Relaxed structures: amorphous Zr56Al17Hf17Y10 oxide

A learned potential made each cell by melting and quenching, and DFT then relaxed it at 0 K.

A cell of the glass, with its volume free (Al6Hf6O67Y4Zr20), relaxed in r2SCAN+rVV10:
103
Lattice="10.7719 0 0 0 10.7719 0 0 0 10.7719" pbc="T T T"
Y 5.05 9.328 0.261
Zr 1.609 3.131 0.436
Zr 5.098 2.726 0.525
Zr 0.74 6.881 0.469
O 9.344 10.118 0.601
Zr 7.771 0.648 1
O 10.441 2.424 1.049
O 4.23 0.934 1.144
Y 4.637 5.932 1.088
O 3.555 3.893 1.225
O 8.492 4.266 1.181
O 2.936 9.308 1.179
O 0.962 4.924 1.351
Al 2.39 0.313 1.502
O 2.604 6.737 2.021
O 6.43 2.214 2.053
O 4.998 7.896 2.117
O 10.636 7.921 2.123
Al 10.126 9.606 2.105
O 6.459 10.269 2.068
O 1.968 2.073 2.167
O 0.667 10.711 2.152
Al 7.42 3.697 2.35
O 6.121 4.91 2.534
O 8.9 0.979 2.79
Zr 0.076 1.814 2.941
Zr 3.166 8.583 3.063
Zr 4.96 0.644 3.154
Zr 1.777 5.271 3.229
O 3.109 10.642 3.155
O 8.126 6.823 3.436
Y 6.708 8.484 3.42
O 9.028 9.332 3.475
Al 9.698 7.547 3.696
O 8.286 3.872 3.879
O 0.087 6.115 4.023
O 0.691 3.561 4.07
O 4.869 9.512 4.307
Hf 7 5.45 4.383
O 1.36 8.83 4.443
O 4.165 1.95 4.457
O 6.612 1.136 4.553
O 3.085 4.429 4.567
Hf 8.463 0.309 4.715
O 2.732 6.818 4.73
O 1.295 1.038 4.769
O 5.71 6.949 4.883
O 9.64 1.98 5.102
Zr 2.376 2.659 5.282
O 5.576 4.281 5.346
Zr 9.798 4.076 5.387
O 7.278 9.45 5.4
O 9.753 7.799 5.572
Hf 0.882 7.128 5.731
Zr 4.237 5.867 5.789
Hf 5.598 2.298 5.86
Hf 1.351 10.161 5.901
O 8.201 5.302 6.004
O 10.028 10.352 6.048
Zr 5.092 9.565 6.368
O 3.216 10.477 6.522
O 0.42 5.386 6.616
O 3.811 2.633 6.898
O 1.072 2.842 6.919
O 8.115 0.658 7.011
Zr 8.559 8.895 6.969
O 5.495 0.649 7.16
Zr 10.055 1.496 7.241
O 9.196 3.39 7.223
O 4.326 7.765 7.212
O 1.492 8.337 7.186
O 3.265 5.199 7.469
O 6.546 3.057 7.596
Al 7.668 4.562 7.552
O 5.914 5.505 7.622
O 6.522 9.1 7.794
O 0.89 0.27 7.97
O 8.108 7.184 8.02
Zr 1.399 4.573 8.24
Y 3.095 0.995 8.503
Zr 4.687 3.95 8.453
Zr 6.92 1.085 8.649
Hf 6.046 7.293 8.581
O 9.394 9.229 8.849
Zr 2.727 8.082 8.854
O 9.453 1.343 9.222
O 8.101 4.796 9.196
O 3.74 9.79 9.217
O 2.763 3.327 9.344
O 4.977 1.974 9.387
O 1.803 6.265 9.51
O 0.257 3.857 9.683
Al 8.632 7.751 9.662
O 4.419 7.308 9.944
Zr 0.056 10.502 9.859
O 1.112 8.75 10.097
O 5.346 4.519 10.244
O 6.722 10.594 10.192
Zr 9.067 3.54 10.294
O 6.975 7.815 10.327
O 1.75 0.901 10.537
O 7.356 2.239 10.457
O 9.788 6.778 10.472

A cell of the glass, with its volume free (Al6Hf6O67Y4Zr20), relaxed in r2SCAN+rVV10:
103
Lattice="10.7728 0 0 0 10.7728 0 0 0 10.7728" pbc="T T T"
O 0.909 4.746 0.012
Hf 6.435 3.266 0.116
O 3.171 8.567 0.272
O 0.543 10.126 0.293
O 6.039 5.237 0.482
Zr 7.112 6.907 0.454
Hf 9.877 5.323 0.655
O 6.134 1.369 0.966
O 0.37 7.108 1.191
O 8.543 8.802 1.232
O 4.522 3.446 1.263
O 8.706 0.833 1.465
Zr 0.075 1.02 1.48
O 1.652 2.704 1.495
O 3.557 6.128 1.457
Y 3.81 1.413 1.688
O 8.41 6.184 1.874
O 4.646 10.053 1.991
O 7.017 3.561 2.205
O 5.873 7.174 2.167
Zr 3.97 8.081 2.184
O 1.875 0.392 2.321
Hf 5.258 5.042 2.366
O 10.426 5.018 2.644
Zr 7.332 1.708 2.7
Al 0.917 6.905 2.958
O 2.056 8.284 3.059
O 10.377 10.259 3.126
O 10.371 2.216 3.212
Zr 1.091 3.653 3.201
Hf 8.783 9.125 3.199
O 5.331 1.456 3.454
O 7.109 10.344 3.553
Al 5.213 10.397 3.658
O 1.822 5.519 3.817
O 10.169 7.538 3.766
Zr 8.854 5.829 3.88
O 4.255 6.199 3.981
Zr 1.499 10.145 3.969
O 2.797 3.054 4.077
O 6.825 5.49 4.053
O 4.75 8.757 4.196
O 3.433 0.163 4.397
O 5.025 3.855 4.365
O 7.716 7.819 4.462
Al 3.358 4.808 4.648
O 7.835 1.752 4.811
O 8.791 3.992 4.772
Zr 5.764 7.129 4.936
Hf 4.219 2.021 5.122
Zr 9.898 2.236 5.222
O 0.808 0.823 5.418
Al 7.35 0.15 5.452
O 0.537 3.669 5.467
O 8.786 9.839 5.507
O 5.583 0.118 5.61
Zr 6.859 4.015 5.578
O 2.099 9.048 5.685
O 8.933 6.265 6.044
Al 8.69 8.047 6.023
Zr 3.903 9.798 6.253
O 3.268 4.37 6.387
O 5.588 2.648 6.533
O 5.8 5.607 6.482
O 5.076 8.183 6.599
O 3.258 1.039 6.834
O 10.148 8.451 7.025
Al 1.449 1.086 7.095
O 1.651 6.395 7.135
O 7.583 0.459 7.223
O 9.845 1.564 7.153
Zr 1.245 4.471 7.222
Zr 1.336 8.268 7.399
O 7.791 4.056 7.497
O 7.611 8.027 7.454
Zr 9.459 10.333 7.62
Zr 4.571 4.825 8.039
Zr 8.464 5.916 8.026
Zr 5.993 1.363 8.122
O 1.295 2.549 8.117
O 3.104 9.214 8.143
O 0.816 10.496 8.08
O 10.248 4.79 8.26
Zr 5.768 8.052 8.523
O 5.526 10.317 8.701
Y 9.304 2.844 8.91
O 4.239 6.627 8.867
O 2.714 4.489 9
O 5.285 3.237 9.149
O 6.774 6.294 9.117
O 7.407 1.753 9.543
O 1.027 8.075 9.464
O 9.042 9.809 9.487
Zr 2.31 9.943 9.928
O 9.155 6.775 10.068
Zr 1.804 2.948 10.159
O 2.878 1.103 10.345
O 10.731 2.053 10.433
Y 2.472 6.42 10.382
O 6.274 8.559 10.458
O 8.464 4.089 10.592
Hf 10.203 8.492 10.708
Y 7.273 10.496 10.761

A cell of the glass, with its volume free (Al7Hf6O67Y3Zr20), relaxed in r2SCAN+rVV10:
103
Lattice="10.7742 0 0 0 10.7742 0 0 0 10.7742" pbc="T T T"
O 7.748 5.617 0.387
Hf 4.325 3.937 0.491
O 4.162 6.138 0.465
Zr 2.107 6.426 0.461
O 6.131 10.638 0.614
O 6.208 3.111 0.72
Zr 0.199 3.806 0.797
Al 9.12 6.763 0.846
O 2.242 4.433 0.987
Zr 0.861 9.361 1.015
O 3.662 2.086 1.103
O 7.815 8.169 1.103
O 2.645 10.513 1.127
O 8.839 1.158 1.16
O 1.009 1.945 1.511
O 10.418 5.667 1.475
Zr 6.805 1.42 1.637
O 10.096 8.158 1.678
O 4.457 8.691 1.743
Y 6.01 6.945 1.823
O 1.916 7.574 2.146
O 4.928 4.729 2.457
O 9.995 3.369 2.606
O 10.52 10.409 2.607
Zr 2.559 1.363 2.69
Zr 8.658 9.288 2.663
O 7.605 5.782 3.048
O 5.392 0.791 3.129
Zr 9.818 1.477 3.159
O 7.968 0.362 3.337
O 7.108 2.783 3.318
O 6.578 8.733 3.475
Zr 4.654 9.6 3.471
Al 3.598 4.546 3.584
Y 9.65 5.181 3.722
O 3.205 2.868 3.864
O 2.869 10.535 3.93
O 1.993 5.108 4.004
Hf 6.44 4.513 4.137
Zr 2.001 7.177 4.203
O 0.879 1.544 4.296
O 4.041 7.711 4.253
O 8.839 8.803 4.57
Hf 6.645 1.295 4.832
O 10.731 6.679 4.809
O 4.551 5.083 4.94
O 1.159 8.818 4.956
O 8.836 1.801 5.261
O 6.459 6.704 5.32
O 8.101 4.682 5.427
O 5.475 10.368 5.389
Zr 1.81 3.267 5.47
O 5.932 2.956 5.584
O 10.679 3.867 5.566
Hf 6.91 8.732 5.552
Zr 1.634 10.744 5.59
Al 4.609 6.731 5.827
Zr 10.199 8.206 5.961
O 2.613 1.551 6.34
O 2.811 6.878 6.282
O 10.512 10.308 6.37
Al 9.211 0.624 6.557
O 5.24 8.32 6.732
O 7.599 10.739 6.665
Zr 9.147 3.546 6.789
O 8.303 7.838 6.857
Hf 7.32 5.969 7.054
O 2.591 9.633 7.077
O 2.337 4.038 7.213
O 5.202 5.723 7.326
Zr 4.527 10.171 7.501
Y 4.847 3.374 7.555
O 5.511 1.234 7.703
O 0.283 7.479 7.735
O 9.587 1.804 7.808
O 9.341 5.331 7.8
O 7.251 3.971 7.874
Zr 2.275 7.75 7.98
Al 7.013 0.507 8.482
O 6.97 6.829 8.81
Al 1.962 4.198 8.937
Al 10.29 6.346 8.854
O 6.071 9.804 8.885
O 2.884 5.961 9.043
O 3.914 8.392 9.008
O 8.539 10.328 9.236
Hf 4.956 6.558 9.271
O 3.564 0.183 9.373
O 3.345 3.147 9.531
O 7.496 1.824 9.571
O 5.408 4.557 9.62
O 0.891 2.719 9.672
O 0.65 5.296 9.758
Zr 7.623 8.526 9.778
Zr 9.555 1.287 9.942
O 9.389 7.362 9.939
Zr 7.417 3.969 10.03
O 1.485 8.109 10.268
O 0.444 0.065 10.382
Zr 2.293 1.366 10.378
O 9.335 3.36 10.45
O 5.79 7.936 10.574
Zr 4.554 9.646 10.715

A cell of the glass, with its volume free (Al5Hf6O64Y3Zr20), relaxed in r2SCAN+rVV10:
98
Lattice="10.6908 0 0 0 10.6908 0 0 0 10.6908" pbc="T T T"
Al 3.794 0.551 0.132
O 5.381 10.286 0.187
O 2.054 1.465 0.399
O 8.963 6.235 0.411
Zr 7.645 2.877 0.463
O 0.495 8.397 0.499
O 6.796 7.763 0.658
Y 0.53 10.599 0.792
O 9.637 3.046 0.854
Hf 7.486 10.376 0.89
O 6.302 4.526 1.012
Zr 4.904 8.554 1.248
O 3.286 4.243 1.272
O 4.141 1.461 1.681
O 0.283 5.103 1.686
O 2.859 7.439 1.689
O 6.898 1.505 1.823
Zr 10.465 7.104 1.798
O 9.265 10.685 1.892
Zr 7.241 6.119 1.976
Zr 2.527 2.538 2.219
O 6.483 9.669 2.511
O 0.576 1.974 2.596
O 8.195 4.291 2.618
Zr 3.654 5.737 2.614
O 5.369 6.926 2.595
O 8.753 7.579 2.669
Zr 10.068 3.619 2.845
O 3.936 9.646 2.754
O 0.953 9.988 2.967
Zr 5.397 0.596 3.23
O 0.91 7.142 3.453
Zr 10.043 0.406 3.727
O 2.525 4.398 3.709
Hf 2.363 8.79 3.691
O 5.469 2.535 4.008
O 7.304 6.153 4.135
O 2.918 1.91 4.156
O 5.029 4.958 4.176
O 9.071 2.278 4.273
O 3.331 6.991 4.347
Al 8.286 7.816 4.358
Y 7.132 3.806 4.567
O 0.057 4.442 4.627
O 9.327 9.459 4.662
Hf 5.445 6.799 5.006
Hf 3.961 3.437 5.109
Zr 1.457 5.912 5.065
O 5.739 0.162 5.162
O 6.819 8.326 5.174
O 2.906 10.097 5.159
O 0.568 1.156 5.281
O 9.441 7.154 5.539
Al 2.331 1.031 5.682
O 1.265 8.25 5.801
Al 10.237 8.693 6.013
Zr 10.242 2.789 6.078
O 2.871 4.988 6.22
O 8.608 4.343 6.341
O 4.541 8.054 6.459
O 3.61 2.049 6.572
O 6.006 3.217 6.618
Zr 6.129 9.589 6.635
O 5.934 5.849 6.714
Al 9.4 5.886 6.693
O 0.436 5.746 6.922
Zr 2.818 9.239 7.035
O 1.213 3.033 7.263
O 1.861 0.284 7.4
O 9.236 1.84 7.39
O 9.565 9.343 7.457
O 4.466 10.352 7.618
O 6.965 0.403 7.727
Zr 5.276 1.634 7.789
Zr 7.167 4.433 8.008
Zr 1.841 4.926 8.141
O 8.59 6.248 8.16
Zr 4.845 6.862 8.273
O 2.723 7.629 8.311
O 6.407 8.241 8.364
Zr 8.929 0.225 8.54
O 3.744 5.06 8.69
Zr 1.668 1.707 8.918
O 6.225 2.936 9.249
O 6.266 5.722 9.312
O 3.839 1.737 9.391
O 0.079 0.643 9.464
O 8.606 3.973 9.459
O 1.127 3.602 9.615
Zr 7.834 7.499 9.586
O 1.032 6.105 9.782
O 8.531 9.339 10.056
O 7.995 1.142 10.199
Y 4.698 4.091 10.313
O 4.299 7.282 10.334
Hf 2.277 7.742 10.321
Hf 10.252 4.644 10.422
O 2.779 9.719 10.574

A cell of the glass, with its volume free (Al6Hf6O65Y4Zr19), relaxed in r2SCAN+rVV10:
100
Lattice="10.6677 0 0 0 10.6677 0 0 0 10.6677" pbc="T T T"
O 4.461 5.14 0.004
O 8.428 4.229 0.192
O 3.011 7.73 0.165
Y 6.869 1.167 0.341
O 0.621 1.306 0.313
O 0.73 6.947 0.455
O 5.544 2.908 0.769
O 0.368 3.937 0.794
Zr 3.851 9.586 0.81
Y 9.805 5.679 1.151
Zr 7.281 7.924 1.151
O 7.763 9.918 1.233
O 5.347 8.386 1.256
Zr 9.985 0.021 1.395
O 8.968 1.91 1.616
Y 1.823 2.697 1.83
Hf 4.977 4.466 1.851
Zr 2.085 6.931 2.026
O 3.3 0.558 2.134
O 6.068 6.263 2.14
O 2.946 5.111 2.244
O 8.846 7.201 2.405
O 0.646 9.213 2.363
O 3.129 8.617 2.648
O 6.6 1.355 2.715
Al 4.748 1.336 3.003
O 3.918 3.004 2.968
O 0.777 1.049 3.063
O 6.598 4.095 3.094
O 9.207 4.579 3.054
O 5.307 10.075 3.247
Al 7.192 10.144 3.15
Zr 8.114 2.782 3.256
O 0.534 6.516 3.252
O 9.061 10.112 3.278
O 7.039 8.306 3.351
Zr 5.029 7.897 3.467
Hf 7.511 5.961 3.636
Hf 2.049 10.243 3.552
O 1.073 3.747 3.868
Zr 10.105 8.437 3.905
O 3.449 6.575 4.187
Hf 2.903 4.572 4.449
O 4.448 1.166 4.735
Zr 10.325 5.093 4.74
O 9.054 1.845 4.77
O 6.05 6.505 4.842
O 1.33 8.608 4.982
O 7.089 10.432 4.964
O 7.99 4.724 5.215
O 9.405 6.973 5.206
Al 5.34 10.327 5.214
Y 0.614 2.053 5.342
O 4.432 8.791 5.254
O 1.904 0.32 5.4
O 4.608 4.14 5.369
Al 8.588 0.331 5.59
O 1.682 5.731 5.837
O 9.897 9.797 5.782
O 2.465 3.093 6.035
Zr 3.007 7.465 6.108
O 10.575 3.961 6.34
Hf 4.331 2.292 6.365
Zr 6.18 5.123 6.361
Al 1.097 9.787 6.534
O 6.276 2.969 6.671
O 5.258 0.248 6.89
O 4.462 6.395 6.964
Zr 9.265 7.426 7.246
O 8.374 0.897 7.252
O 2.723 9.207 7.281
O 7.611 6.305 7.385
O 0.645 0.517 7.733
Zr 1.288 4.745 7.732
Al 7.429 2.265 7.812
O 0.256 8.629 7.839
O 8.274 8.874 8.128
O 3.627 1.635 8.237
O 3.249 4.371 8.399
O 10.08 5.917 8.407
O 2.153 6.718 8.364
Zr 4.336 10.027 8.395
O 8.598 3.409 8.477
Zr 9.534 10.309 8.535
O 5.951 4.883 8.644
O 0.702 3.079 8.854
O 4.896 8.222 8.92
Zr 4.13 6.338 9.041
O 6.272 2.055 9.107
Hf 7.931 5.219 9.093
Zr 1.863 1.44 9.296
Zr 4.627 3.235 9.59
Zr 1.301 8.221 9.66
O 2.523 10.068 9.818
O 8.858 0.951 9.956
Zr 9.797 2.844 10.284
O 10.392 9.472 10.339
O 5.095 10.642 10.32
O 8.107 6.768 10.428
O 2.989 2.524 10.605

A cell of the glass, with its volume free (Al6Hf6O67Y4Zr20), relaxed in r2SCAN+rVV10:
103
Lattice="10.9397 0 0 0 10.9397 0 0 0 10.9397" pbc="T T T"
O 8.057 7.771 0.022
Hf 8.352 3.574 0.43
Zr 1.122 7.845 0.421
O 0.945 9.786 0.418
O 2.942 2.51 0.54
Hf 1.168 3.535 0.474
O 1.83 5.521 0.485
Al 3.539 5.914 0.689
Zr 4.883 9.258 0.667
O 7.189 1.944 0.886
O 4.11 0.215 1.032
O 3.279 7.679 0.975
O 7.63 5.4 1.201
Zr 8.3 0.128 1.393
O 10.413 6.853 1.461
Al 8.917 7.809 1.547
O 6.613 9.98 1.486
O 1.759 0.777 2.047
O 5.074 2.916 2.089
O 9.401 9.435 2.134
O 9.806 1.291 2.292
O 0.51 4.009 2.385
O 4.019 5.595 2.386
Zr 3.529 1.462 2.602
O 1.378 7.97 2.596
O 4.96 8.451 2.574
Al 6.664 2.427 2.655
O 8.118 3.488 2.66
Al 7.89 5.403 3.014
Y 0.274 10.519 2.995
Hf 0.359 6.019 3.118
O 8.207 7.258 3.084
Hf 3.299 7.439 3.062
O 7.155 0.873 3.343
Zr 10.107 2.945 3.572
Y 5.986 9.941 3.716
O 3.003 3.034 3.791
O 9.492 5.088 3.834
O 3.988 0.009 3.973
Zr 4.53 4.473 4.047
O 6.471 5.43 4.046
O 2.149 6.006 4.15
O 0.571 1.603 4.371
O 5.907 2.903 4.43
O 10.626 7.137 4.678
Zr 8.951 8.292 4.782
O 3.301 8.427 4.785
O 9.498 10.179 4.854
O 0.347 4.101 5.137
O 9.104 2.056 5.236
O 4.531 6.224 5.231
O 6.86 8.45 5.255
Zr 7.118 1.717 5.442
O 1.1 10.33 5.435
Zr 1.935 2.821 5.557
Zr 3.01 10.158 5.786
O 6.345 10.888 5.805
Zr 10.488 0.663 6.043
Zr 9.995 5.439 6.033
Zr 6.458 6.355 6.014
Zr 2.641 6.755 6.041
O 3.36 4.19 6.086
O 8.021 4.911 6.176
O 3.251 1.283 6.273
O 8.889 7.345 6.581
Al 6.234 9.377 6.831
O 0.834 6.143 6.951
O 0.707 2.107 7.053
O 2.517 8.496 7.127
O 7.093 2.267 7.372
O 5.864 4.906 7.374
O 5.583 7.753 7.353
O 4.547 10.056 7.391
Al 4.193 4.519 7.64
O 9.843 4.277 7.844
O 9.656 0.72 7.874
O 3.312 6.036 7.941
O 7.513 9.724 8.018
Zr 4.152 1.121 8.127
Hf 7.765 4.11 8.086
O 4.211 3.105 8.634
Zr 3.918 8.274 8.651
Zr 10.694 2.522 8.846
O 7.767 6.168 8.814
Zr 7.74 0.657 8.887
Zr 1.218 5.929 8.904
Y 8.847 8.058 8.887
O 2.479 0.868 8.976
O 1.301 3.956 9.31
O 5.778 1.009 9.449
O 8.663 2.531 9.451
O 10.763 7.218 9.67
O 2.331 7.416 9.7
O 6.909 4.124 10.025
O 3.558 9.73 10.027
O 5.431 7.878 10.168
O 8.627 10.731 10.422
Zr 6.656 6.228 10.486
O 0.551 1.697 10.551
Y 5.077 2.881 10.735
O 4.77 5.223 10.672
Hf 2.21 0.37 10.901
O 10.18 3.976 10.9
